Relaxed surfaces of TaPd9In2 (P4/mmm)

Miller indices refer to the conventional cell with roughly a = 4.0 Å, c = 12.1 Å. A slab's termination, or an adsorbate's site, needn't be the most stable one. Unless it was free, the lattice is the bulk crystal's, which may come from another functional.

A (001) slab (2 In, 9 Pd and 1 Ta atoms), relaxed in r2SCAN with the first 4 atoms held:
12
Lattice="3.9628 0 0 0 3.9628 0 0 0 24.8505" pbc="T T F"
Pd 1.981 0 11.227
Pd 0 1.981 11.227
Pd 1.981 1.981 13.285
In 0 0 13.362
Pd 1.981 0 7.503
Pd 0 1.981 7.503
Ta 0 0 9.33
Pd 1.981 1.981 9.328
Pd 1.981 0 15.331
Pd 0 1.981 15.331
In 0 0 17.327
Pd 1.981 1.981 17.31

A (113) slab (10 In, 45 Pd and 5 Ta atoms), relaxed in r2SCAN:
60
Lattice="5.6043 0 0 2.8022 14.6585 0 0 0 24.212" pbc="T T F"
Pd 1.431 0.719 7.541
Pd 4.173 0.719 7.541
Pd 2.802 3.249 7.523
In 5.604 3.296 7.48
Pd 1.411 5.749 7.544
Pd 4.193 5.749 7.544
In 2.802 8.178 7.475
Pd 2.802 13.03 7.521
Pd 5.604 8.235 7.626
Pd 4.205 10.728 7.555
Pd 7.003 10.728 7.555
Ta 5.604 13.084 7.76
Ta 2.802 11.451 9.712
Pd 5.604 1.637 9.793
In 2.802 1.7 9.812
Pd 1.395 4.115 9.793
Pd 4.209 4.115 9.793
In 5.604 6.537 9.806
Pd 2.802 6.626 9.827
Pd 5.604 11.449 9.825
Pd 4.19 13.8 9.812
Pd 7.018 13.8 9.812
Pd 4.2 9.111 9.877
Pd 7.008 9.111 9.877
Pd 2.802 0.03 12.104
Pd 1.401 2.508 12.106
Pd 4.203 2.508 12.106
In 2.802 4.924 12.052
Pd 5.604 4.987 12.108
Pd 4.198 7.497 12.148
Pd 7.011 7.497 12.148
Pd 2.802 9.837 12.106
Ta 5.604 9.837 12.106
Pd 4.198 12.178 12.064
Pd 7.011 12.178 12.064
In 5.604 0.092 12.16
Pd 4.2 10.564 14.335
Pd 7.008 10.564 14.335
Pd 1.407 0.901 14.419
Pd 4.198 0.901 14.419
In 5.604 3.316 14.4
Pd 2.802 3.379 14.419
Pd 1.414 5.874 14.4
Pd 4.19 5.874 14.4
Pd 5.604 8.226 14.387
Pd 2.802 13.049 14.385
In 5.604 13.137 14.406
Ta 2.802 8.224 14.5
Ta 5.604 6.591 16.452
Pd 5.604 11.439 16.586
In 2.802 1.721 16.732
Pd 5.604 1.768 16.689
Pd 1.371 4.298 16.671
Pd 4.233 4.298 16.671
Pd 2.802 6.645 16.691
Pd 4.205 8.947 16.657
Pd 7.003 8.947 16.657
In 2.802 11.496 16.737
Pd 4.193 13.926 16.668
Pd 7.015 13.926 16.668

A (112) slab (10 In, 45 Pd and 5 Ta atoms), relaxed in r2SCAN with the first 22 atoms held:
60
Lattice="5.6043 0 0 0 13.2518 0 0 0 27.2297" pbc="T T F"
Pd 0 9.697 11.691
Ta 2.802 9.697 11.691
Pd 1.401 7.393 12.162
Pd 4.203 7.393 12.162
In 0 4.865 12.528
Pd 2.802 4.936 12.561
Pd 1.401 2.478 12.961
Pd 4.203 2.478 12.961
Pd 0 0.021 13.36
In 2.802 0.091 13.393
Pd 1.401 10.815 13.759
Pd 4.203 10.815 13.759
Ta 0 8.512 14.23
Pd 2.802 8.512 14.23
Pd 1.401 6.208 14.701
Pd 4.203 6.208 14.701
In 2.802 3.68 15.068
Pd 0 3.751 15.101
Pd 1.401 1.293 15.5
Pd 4.203 1.293 15.5
Pd 2.802 12.088 15.899
In 0 12.158 15.932
In 0 7.207 7.542
Pd 2.802 7.268 7.635
Pd 1.385 4.834 7.938
Pd 4.219 4.834 7.938
Pd 0 2.396 8.336
In 2.802 2.436 8.29
Pd 1.369 13.17 8.76
Pd 4.236 13.17 8.76
Pd 2.802 10.869 9.158
Ta 0 10.941 9.357
Pd 1.382 8.632 9.56
Pd 4.222 8.632 9.56
In 2.802 6.039 10.027
Pd 0 6.131 10.059
Pd 1.406 3.657 10.433
Pd 4.199 3.657 10.433
Pd 2.802 1.213 10.826
In 0 1.275 10.846
Pd 1.412 12.004 11.256
Pd 4.193 12.004 11.256
Pd 1.405 9.632 16.29
Pd 4.199 9.632 16.29
Pd 0 7.345 16.756
Ta 2.802 7.344 16.869
Pd 1.416 5.014 17.177
Pd 4.188 5.014 17.177
In 0 2.41 17.71
Pd 2.802 2.531 17.653
Pd 1.421 0.048 18.019
Pd 4.183 0.048 18.019
Pd 0 10.873 18.37
In 2.802 10.945 18.515
Pd 1.398 8.457 18.861
Pd 4.206 8.457 18.861
Ta 0 6.105 19.057
Pd 2.802 6.223 19.311
Pd 1.368 3.954 19.653
Pd 4.236 3.954 19.653

A (111) slab (8 In, 36 Pd and 4 Ta atoms), relaxed in r2SCAN:
48
Lattice="5.6043 0 0 2.8022 12.331 0 0 0 24.9572" pbc="T T F"
In 5.604 7.79 7.527
Pd 1.436 1.452 7.594
Pd 4.168 1.452 7.594
Pd 2.802 7.863 7.621
Pd 1.376 5.571 8.405
Pd 4.228 5.571 8.405
Pd 2.802 11.654 8.402
Ta 5.604 11.806 8.624
In 2.802 3.337 9.167
Pd 4.228 9.561 9.245
Pd 6.981 9.561 9.245
Pd 5.604 3.234 9.252
In 2.802 7.135 10.229
Pd 5.604 7.222 10.241
Pd 1.385 0.925 10.254
Pd 4.219 0.925 10.254
Ta 2.802 11.051 11.043
Pd 1.41 4.867 11.095
Pd 4.195 4.867 11.095
Pd 5.604 11.056 11.116
Pd 2.802 2.587 12.023
In 5.604 2.689 12.049
Pd 4.204 8.913 12.025
Pd 7.004 8.913 12.025
Pd 1.4 0.234 12.932
Pd 4.204 0.234 12.932
In 5.604 6.459 12.909
Pd 2.802 6.56 12.934
Pd 2.802 10.422 13.841
Pd 1.41 4.28 13.862
Pd 4.195 4.28 13.862
Ta 5.604 10.428 13.914
Pd 5.604 1.925 14.716
In 2.802 2.013 14.728
Pd 4.219 8.223 14.704
Pd 6.99 8.223 14.704
Pd 5.604 5.913 15.705
Pd 4.179 11.918 15.712
Pd 7.03 11.918 15.712
In 2.802 5.81 15.79
Ta 2.802 9.673 16.333
Pd 1.376 3.577 16.552
Pd 4.228 3.577 16.552
Pd 5.604 9.824 16.555
Pd 2.802 1.284 17.336
In 5.604 1.357 17.43
Pd 4.168 7.696 17.363
Pd 7.04 7.696 17.363
